Relaxed structures from a DFT study of AlH(N(CH3)3) adsorbed on Al/Ni-terminated NiAl(110)

They can include metastable forms and reference structures, such as a clean host or a free molecule. Learned potentials proposed many of the starting structures, and made any amorphous part.

A slab (Al33C3H10NNi32), relaxed in rev-vdW-DF2 with the first 32 atoms held:
79
Lattice="9.9787 0 0 -3.3262 9.408 0 0 0 25" pbc="T T F"
Ni 0 0 6
Al 2.495 0 6
Ni 4.989 0 6
Al 7.484 0 6
Al -0.832 2.352 6
Ni 1.663 2.352 6
Al 4.158 2.352 6
Ni 6.652 2.352 6
Ni -1.663 4.704 6
Al 0.832 4.704 6
Ni 3.326 4.704 6
Al 5.821 4.704 6
Al -2.495 7.056 6
Ni 0 7.056 6
Al 2.495 7.056 6
Ni 4.989 7.056 6
Al 0.832 1.176 8.037
Ni 3.326 1.176 8.037
Al 5.821 1.176 8.037
Ni 8.316 1.176 8.037
Ni 0 3.528 8.037
Al 2.495 3.528 8.037
Ni 4.989 3.528 8.037
Al 7.484 3.528 8.037
Al -0.832 5.88 8.037
Ni 1.663 5.88 8.037
Al 4.158 5.88 8.037
Ni 6.653 5.88 8.037
Ni -1.663 8.232 8.037
Al 0.832 8.232 8.037
Ni 3.326 8.232 8.037
Al 5.821 8.232 8.037
Ni 0.013 0.005 10.026
Al 7.501 0.025 10.038
Ni 1.655 2.343 10.023
Al 9.143 2.349 10.045
Al 4.155 2.353 10.044
Ni 6.65 2.366 10.027
Ni 8.305 4.695 10.021
Ni 4.97 7.07 10.045
Al 7.482 7.056 10.044
Ni 1.682 9.402 10.04
Al 0.829 4.703 10.091
Ni 3.312 4.715 10.068
Al 5.812 4.71 10.052
Ni 0.013 7.045 10.074
Al 2.48 7.039 10.136
Al -0.824 9.404 10.051
Ni 3.317 1.199 11.973
Ni 8.334 1.207 11.993
Ni -0.051 3.462 11.98
Ni 4.983 3.511 11.978
Ni 6.668 5.883 11.972
Ni -1.678 8.228 11.978
Ni 3.405 8.364 12.016
Al 2.491 3.482 12.138
Al -0.892 5.864 12.137
Al 4.23 5.853 12.117
Al 0.787 8.3 12.113
Al 0.832 1.165 12.176
Al 5.813 1.202 12.162
Al 7.468 3.528 12.174
Ni 1.525 5.717 12.243
Al 5.839 8.238 12.154
Al 2.582 7.142 13.747
H 1.45 5.722 13.825
H 4.79 7.917 15.644
H 3.631 9.263 15.558
N 2.752 7.34 15.755
H 1.234 8.82 15.811
H 3.999 5.634 15.919
H 0.661 7.145 16.044
C 3.847 8.305 16.049
H 2.255 5.315 16.132
C 1.462 7.856 16.286
C 3.067 6.018 16.357
H 3.934 8.445 17.14
H 3.183 6.121 17.449
H 1.531 7.985 17.379

A slab (Al33C3H10NNi32), relaxed in rev-vdW-DF2 with the first 32 atoms held:
79
Lattice="9.9787 0 0 -3.3262 9.408 0 0 0 25" pbc="T T F"
Ni 0 0 6
Al 2.495 0 6
Ni 4.989 0 6
Al 7.484 0 6
Al -0.832 2.352 6
Ni 1.663 2.352 6
Al 4.158 2.352 6
Ni 6.652 2.352 6
Ni -1.663 4.704 6
Al 0.832 4.704 6
Ni 3.326 4.704 6
Al 5.821 4.704 6
Al -2.495 7.056 6
Ni 0 7.056 6
Al 2.495 7.056 6
Ni 4.989 7.056 6
Al 0.832 1.176 8.037
Ni 3.326 1.176 8.037
Al 5.821 1.176 8.037
Ni 8.316 1.176 8.037
Ni 0 3.528 8.037
Al 2.495 3.528 8.037
Ni 4.989 3.528 8.037
Al 7.484 3.528 8.037
Al -0.832 5.88 8.037
Ni 1.663 5.88 8.037
Al 4.158 5.88 8.037
Ni 6.653 5.88 8.037
Ni -1.663 8.232 8.037
Al 0.832 8.232 8.037
Ni 3.326 8.232 8.037
Al 5.821 8.232 8.037
Ni 4.984 0.017 10.039
Al 7.479 0.007 10.048
Ni 1.664 2.356 10.04
Ni 6.632 2.363 10.04
Al 0.823 4.706 10.048
Ni 3.328 4.697 10.034
Ni 8.298 4.719 10.04
Ni -0.018 7.056 10.039
Ni 4.996 7.057 10.034
Ni 6.649 9.406 10.041
Al 2.49 0.003 10.074
Al -0.828 2.349 10.054
Al 4.152 2.358 10.079
Al 5.815 4.708 10.053
Al 2.476 7.069 10.053
Al 7.476 7.059 10.081
Ni 3.319 1.181 12.006
Ni 8.313 1.151 11.978
Ni 0.022 3.539 11.978
Ni 1.625 5.88 11.974
Ni -1.67 8.238 12.006
Ni 3.313 8.267 11.975
Al 7.543 3.486 12.088
Ni 4.997 3.582 12.063
Al 4.099 5.922 12.068
Ni 6.602 5.854 12.066
Al 0.827 1.179 12.168
Al 5.813 1.204 12.182
Al 2.5 3.537 12.168
Al -0.861 5.879 12.182
Al 0.82 8.24 12.162
Al 5.813 8.224 12.171
Al 5.852 4.675 14.033
H 2.827 5.7 14.797
H 3.853 7.157 14.827
H 6.88 3.954 15.054
C 3.557 6.264 15.395
N 4.746 5.42 15.67
H 3.602 3.645 15.825
H 6.029 7.089 15.901
H 3.09 6.572 16.347
C 4.315 4.22 16.432
C 5.713 6.208 16.477
H 5.19 3.595 16.649
H 6.591 5.588 16.698
H 3.829 4.527 17.374
H 5.238 6.536 17.417

A slab (Al33C3H10NNi32), relaxed in rev-vdW-DF2 with the first 32 atoms held:
79
Lattice="9.9787 0 0 -3.3262 9.408 0 0 0 25" pbc="T T F"
Ni 0 0 6
Al 2.495 0 6
Ni 4.989 0 6
Al 7.484 0 6
Al -0.832 2.352 6
Ni 1.663 2.352 6
Al 4.158 2.352 6
Ni 6.652 2.352 6
Ni -1.663 4.704 6
Al 0.832 4.704 6
Ni 3.326 4.704 6
Al 5.821 4.704 6
Al -2.495 7.056 6
Ni 0 7.056 6
Al 2.495 7.056 6
Ni 4.989 7.056 6
Al 0.832 1.176 8.037
Ni 3.326 1.176 8.037
Al 5.821 1.176 8.037
Ni 8.316 1.176 8.037
Ni 0 3.528 8.037
Al 2.495 3.528 8.037
Ni 4.989 3.528 8.037
Al 7.484 3.528 8.037
Al -0.832 5.88 8.037
Ni 1.663 5.88 8.037
Al 4.158 5.88 8.037
Ni 6.653 5.88 8.037
Ni -1.663 8.232 8.037
Al 0.832 8.232 8.037
Ni 3.326 8.232 8.037
Al 5.821 8.232 8.037
Ni 0.008 0.01 10.022
Ni 1.665 2.338 10.026
Al -0.828 2.357 10.045
Al 4.159 2.352 10.044
Ni 6.659 2.363 10.022
Al 0.814 4.679 10.039
Ni 3.307 4.713 10.041
Ni 8.302 4.701 10.027
Ni 0.016 7.041 10.044
Al -2.494 7.057 10.044
Al 7.485 0.002 10.09
Al 5.813 4.71 10.051
Al 2.507 7.074 10.136
Ni 4.976 7.067 10.069
Al -0.823 9.403 10.052
Ni 1.678 9.397 10.074
Ni 3.329 1.193 11.979
Ni 8.364 1.244 11.979
Ni -0.021 3.499 11.992
Ni 4.995 3.509 11.973
Ni 1.574 5.755 12.018
Ni 6.666 5.888 11.978
Ni -1.684 8.231 11.972
Al 5.82 1.231 12.137
Al 4.203 5.818 12.11
Al 5.873 8.249 12.136
Al 0.755 8.255 12.12
Al 0.845 1.178 12.174
Al 2.499 3.506 12.158
Al 7.481 3.541 12.175
Al -0.855 5.876 12.159
Ni 3.451 8.405 12.242
Al 2.425 6.959 13.748
H 3.481 8.44 13.824
H 1.939 4.65 15.599
H 0.502 5.695 15.676
H 4.169 5.623 15.773
N 2.356 6.724 15.758
H 4.356 7.384 16.009
H 0.763 8.109 15.957
C 1.512 5.541 16.078
H 2.398 8.813 16.114
C 3.741 6.51 16.26
C 1.77 7.948 16.366
H 1.469 5.401 17.171
H 3.724 6.365 17.354
H 1.713 7.833 17.462

A slab (Al33C3H10NNi32), relaxed in rev-vdW-DF2 with the first 32 atoms held:
79
Lattice="9.9787 0 0 -3.3262 9.408 0 0 0 25" pbc="T T F"
Ni 0 0 6
Al 2.495 0 6
Ni 4.989 0 6
Al 7.484 0 6
Al -0.832 2.352 6
Ni 1.663 2.352 6
Al 4.158 2.352 6
Ni 6.652 2.352 6
Ni -1.663 4.704 6
Al 0.832 4.704 6
Ni 3.326 4.704 6
Al 5.821 4.704 6
Al -2.495 7.056 6
Ni 0 7.056 6
Al 2.495 7.056 6
Ni 4.989 7.056 6
Al 0.832 1.176 8.037
Ni 3.326 1.176 8.037
Al 5.821 1.176 8.037
Ni 8.316 1.176 8.037
Ni 0 3.528 8.037
Al 2.495 3.528 8.037
Ni 4.989 3.528 8.037
Al 7.484 3.528 8.037
Al -0.832 5.88 8.037
Ni 1.663 5.88 8.037
Al 4.158 5.88 8.037
Ni 6.653 5.88 8.037
Ni -1.663 8.232 8.037
Al 0.832 8.232 8.037
Ni 3.326 8.232 8.037
Al 5.821 8.232 8.037
Ni 4.991 0.005 10.041
Ni 9.958 0.012 10.04
Ni 6.654 2.345 10.034
Ni 1.646 2.367 10.04
Al 4.15 2.355 10.049
Ni -1.656 4.705 10.035
Ni 3.309 4.704 10.04
Ni -0.003 7.054 10.04
Ni 4.984 7.073 10.039
Al 7.479 7.063 10.048
Al 7.479 0.006 10.08
Al 9.141 2.357 10.054
Al 0.825 4.707 10.08
Al 5.803 4.717 10.053
Al 2.491 7.059 10.075
Al -0.828 9.406 10.054
Ni 3.349 1.187 11.978
Ni 4.952 3.529 11.975
Ni 1.657 5.886 12.006
Ni 6.64 5.916 11.974
Ni -1.666 8.207 11.978
Ni 3.319 8.237 12.006
Al 0.891 1.135 12.088
Ni 8.323 1.232 12.065
Ni -0.048 3.503 12.066
Al 7.425 3.569 12.069
Al 5.826 1.187 12.171
Al 2.466 3.527 12.182
Al -0.838 5.872 12.168
Al 4.147 5.889 12.162
Al 0.828 8.235 12.168
Al 5.813 8.26 12.182
Al -0.794 2.332 14.034
H 6.198 3.462 14.806
H 7.273 4.883 14.819
H 0.216 1.585 15.055
C 6.95 4.005 15.395
N 8.111 3.124 15.671
H 6.91 1.389 15.842
H -0.527 4.749 15.885
H 6.5 4.337 16.347
C 7.644 1.943 16.443
C -0.87 3.884 16.468
H 8.499 1.291 16.661
H -0.014 3.236 16.691
H 7.173 2.273 17.384
H -1.331 4.235 17.407

A slab (Al33C3H10NNi32), relaxed in rev-vdW-DF2 with the first 32 atoms held:
79
Lattice="9.9787 0 0 -3.3262 9.408 0 0 0 25" pbc="T T F"
Ni 0 0 6
Al 2.495 0 6
Ni 4.989 0 6
Al 7.484 0 6
Al -0.832 2.352 6
Ni 1.663 2.352 6
Al 4.158 2.352 6
Ni 6.652 2.352 6
Ni -1.663 4.704 6
Al 0.832 4.704 6
Ni 3.326 4.704 6
Al 5.821 4.704 6
Al -2.495 7.056 6
Ni 0 7.056 6
Al 2.495 7.056 6
Ni 4.989 7.056 6
Al 0.832 1.176 8.037
Ni 3.326 1.176 8.037
Al 5.821 1.176 8.037
Ni 8.316 1.176 8.037
Ni 0 3.528 8.037
Al 2.495 3.528 8.037
Ni 4.989 3.528 8.037
Al 7.484 3.528 8.037
Al -0.832 5.88 8.037
Ni 1.663 5.88 8.037
Al 4.158 5.88 8.037
Ni 6.653 5.88 8.037
Ni -1.663 8.232 8.037
Al 0.832 8.232 8.037
Ni 3.326 8.232 8.037
Al 5.821 8.232 8.037
Ni 9.964 0.015 10.04
Ni 6.672 2.341 10.045
Al -0.814 2.377 10.038
Ni 1.677 2.355 10.027
Ni -1.664 4.718 10.027
Al 0.829 4.699 10.045
Ni 3.32 4.693 10.022
Al 5.82 4.703 10.044
Ni -0.008 7.046 10.022
Al -0.831 9.407 10.044
Al 4.166 2.346 10.052
Al 2.494 7.054 10.091
Ni 4.975 7.065 10.069
Al 7.477 7.061 10.051
Ni 1.679 9.398 10.074
Al 4.146 9.39 10.136
Ni 3.312 1.167 11.979
Ni 8.404 1.301 12.018
Ni 4.984 3.547 11.972
Ni 0.021 3.557 11.992
Ni 1.615 5.811 11.98
Ni 6.65 5.864 11.978
Ni -1.643 8.232 11.973
Al 5.773 1.24 12.121
Al 4.16 5.825 12.136
Al 0.781 8.214 12.138
Al 5.895 8.21 12.11
Al 0.854 1.179 12.158
Al 2.498 3.514 12.174
Al 7.48 3.551 12.159
Al -0.844 5.878 12.175
Ni 3.207 8.056 12.244
Al 7.553 0.1 13.749
H 3.189 8.015 13.826
H -0.428 1.375 15.583
H 8.063 2.346 15.678
N 7.762 0.247 15.759
H 6.11 8.352 15.76
H 5.903 1.243 15.972
H 4.533 7.551 16.004
C 8.571 1.456 16.073
H 2.502 8.873 16.134
C 5.131 8.436 16.254
C 6.416 0.36 16.379
H 8.697 1.543 17.165
H 5.268 8.502 17.346
H 6.513 0.456 17.473
